Relaxed structures: In0.25Ga0.75N/In0.125Al0.875N on GaN(0001)

Each layer is strained to the substrate's lattice, and an alloy is one quasirandom cell.

A superlattice of the two layers (Al20Ga18In10N48), relaxed in r2SCAN:
96
Lattice="6.364 0 0 -3.182 5.5114 0 0 0 31.3599" pbc="T T T"
N 1.724 0.848 0.592
N 4.664 0.847 0.605
N 3.191 3.668 0.629
N 0.012 3.773 0.878
Ga 3.19 1.828 1.345
In 0.016 1.765 1.365
Ga -1.61 4.612 1.371
Ga 1.631 4.608 1.386
N -1.679 4.673 3.304
N 1.701 4.663 3.33
N 3.185 1.837 3.361
N 0.022 1.749 3.466
Ga 4.79 0.929 4.045
Ga 3.205 3.692 4
Ga 1.594 0.91 4.079
In -0.002 3.714 4.096
N 3.293 3.731 5.935
N 4.867 0.969 5.976
N 1.514 0.859 6.055
N -0.079 3.627 6.225
Ga -0.001 1.813 6.782
In 3.191 1.85 6.801
Ga -1.61 4.594 6.791
In 1.64 4.603 6.844
N -0.012 1.821 8.799
N -1.619 4.587 8.783
N 3.177 1.844 8.927
N 1.596 4.588 8.964
Ga 1.58 0.901 9.472
Ga 4.766 0.922 9.522
Ga -0.029 3.671 9.464
Ga 3.192 3.674 9.543
N 1.666 0.864 11.412
N 4.679 0.878 11.448
N -0.022 3.766 11.425
N 3.179 3.665 11.491
Ga 3.167 1.827 12.125
Ga -1.607 4.599 12.115
Ga 1.583 4.596 12.093
In -0.001 1.828 12.205
N 1.675 4.642 14.048
N 3.168 1.843 14.108
N -1.698 4.646 14.061
N -0.009 1.742 14.321
Ga 1.619 0.896 14.818
Ga 4.724 0.893 14.807
Ga 3.169 3.679 14.784
In -0.009 3.739 14.884
N 1.733 0.827 16.758
N 4.614 0.825 16.751
N 3.174 3.662 16.805
N -0.008 3.812 17.003
In -0.01 1.767 17.439
Al 3.175 1.819 17.432
Al -1.626 4.608 17.455
Al 1.61 4.608 17.454
N -1.741 4.689 19.329
N 1.731 4.69 19.328
N 3.178 1.84 19.379
N -0.005 1.7 19.548
Al 1.591 0.913 20.044
Al 4.765 0.913 20.045
In -0.005 3.725 20.018
Al 3.178 3.693 19.99
N 1.601 0.907 21.943
N 4.759 0.907 21.944
N 3.18 3.676 21.899
N -0.002 3.677 22.138
Al 3.18 1.843 22.516
Al -0.001 1.816 22.558
Al -1.611 4.594 22.564
Al 1.608 4.594 22.564
N 3.183 1.853 24.394
N -1.613 4.597 24.434
N 1.615 4.597 24.434
N 0.001 1.827 24.457
Al 1.615 0.916 24.995
Al 4.751 0.916 24.994
Al 0.001 3.699 24.983
Al 3.183 3.671 25.024
N 1.728 0.862 26.855
N 4.642 0.861 26.854
N 3.185 3.668 26.914
N 0.004 3.824 26.872
In 0.003 1.83 27.54
Al 3.186 1.835 27.52
Al -1.595 4.613 27.485
Al 1.603 4.614 27.486
N 3.19 1.85 29.442
N -1.713 4.674 29.37
N 1.727 4.675 29.371
N 0.007 1.705 29.652
Al 3.189 3.693 30.042
Al 1.628 0.902 30.08
Al 4.752 0.902 30.087
In 0.008 3.741 30.137

A superlattice of the two layers (Al21Ga17In10N48), relaxed in r2SCAN:
96
Lattice="6.364 0 0 -3.182 5.5114 0 0 0 31.3599" pbc="T T T"
N 0.021 1.719 0.606
N -1.674 4.653 0.628
N 3.183 1.832 0.673
N 1.695 4.641 0.653
Ga 1.579 0.906 1.348
Ga 4.803 0.923 1.312
Ga 3.206 3.684 1.322
In -0.002 3.657 1.375
N 4.886 0.983 3.244
N 3.296 3.731 3.243
N 1.507 0.868 3.327
N -0.073 3.626 3.505
Ga 0.005 1.819 4.082
In 3.196 1.842 4.074
Ga -1.603 4.6 4.07
In 1.642 4.616 4.119
N -0.005 1.826 6.09
N -1.612 4.594 6.061
N 3.186 1.851 6.203
N 1.607 4.595 6.24
Ga 1.593 0.906 6.75
Ga -0.019 3.683 6.739
Ga 4.769 0.925 6.807
Ga 3.199 3.68 6.828
N 1.681 0.868 8.684
N 4.684 0.882 8.734
N -0.011 3.785 8.693
N 3.187 3.672 8.788
In 0.013 1.845 9.446
Ga 3.172 1.826 9.419
Ga -1.589 4.611 9.399
Ga 1.584 4.603 9.392
N -1.664 4.654 11.344
N 3.169 1.828 11.415
N 1.659 4.64 11.357
N 0.01 1.755 11.538
Ga 3.191 3.686 12.02
Ga 1.591 0.899 12.119
Ga 4.768 0.914 12.075
In -0.015 3.708 12.217
N 4.843 0.965 14.006
N 3.285 3.712 13.965
N 1.52 0.856 14.088
N -0.089 3.618 14.349
Ga -0.009 1.772 14.82
Ga -1.642 4.603 14.841
In 3.185 1.843 14.885
In 1.655 4.61 14.892
N -0.024 1.649 16.804
N -1.761 4.656 16.813
N 1.702 4.652 17.012
N 3.168 1.826 17.05
Al 1.546 0.891 17.519
In -0.053 3.634 17.498
Al 4.782 0.907 17.568
Al 3.178 3.68 17.569
N 1.568 0.907 19.431
N 4.784 0.925 19.463
N 3.192 3.678 19.453
N -0.009 3.666 19.631
Al 3.176 1.837 20.009
Al -0.002 1.822 20.101
Al -1.609 4.596 20.08
Al 1.606 4.596 20.059
N 3.176 1.846 21.893
N -1.61 4.599 21.949
N 1.607 4.595 21.935
N 0.001 1.829 21.988
Al 1.617 0.914 22.513
Al 4.743 0.913 22.501
Al 0.001 3.704 22.504
Al 3.179 3.668 22.527
N 1.73 0.861 24.369
N 4.635 0.86 24.36
N 3.183 3.667 24.424
N 0.002 3.828 24.39
In -0.001 1.828 25.032
Al 3.185 1.832 25.04
Al -1.598 4.616 25
Al 1.602 4.617 25
N -1.715 4.68 26.886
N 1.725 4.683 26.887
N 3.189 1.842 26.967
N 0.004 1.705 27.135
Al 1.609 0.91 27.607
Al 4.766 0.91 27.615
In 0.006 3.73 27.628
Al 3.187 3.694 27.555
N 1.622 0.904 29.5
N 4.76 0.903 29.514
N 3.19 3.67 29.478
N 0.01 3.675 29.74
Al 0.014 1.794 30.101
Al 3.186 1.832 30.113
Al -1.608 4.606 30.135
Al 1.627 4.601 30.15
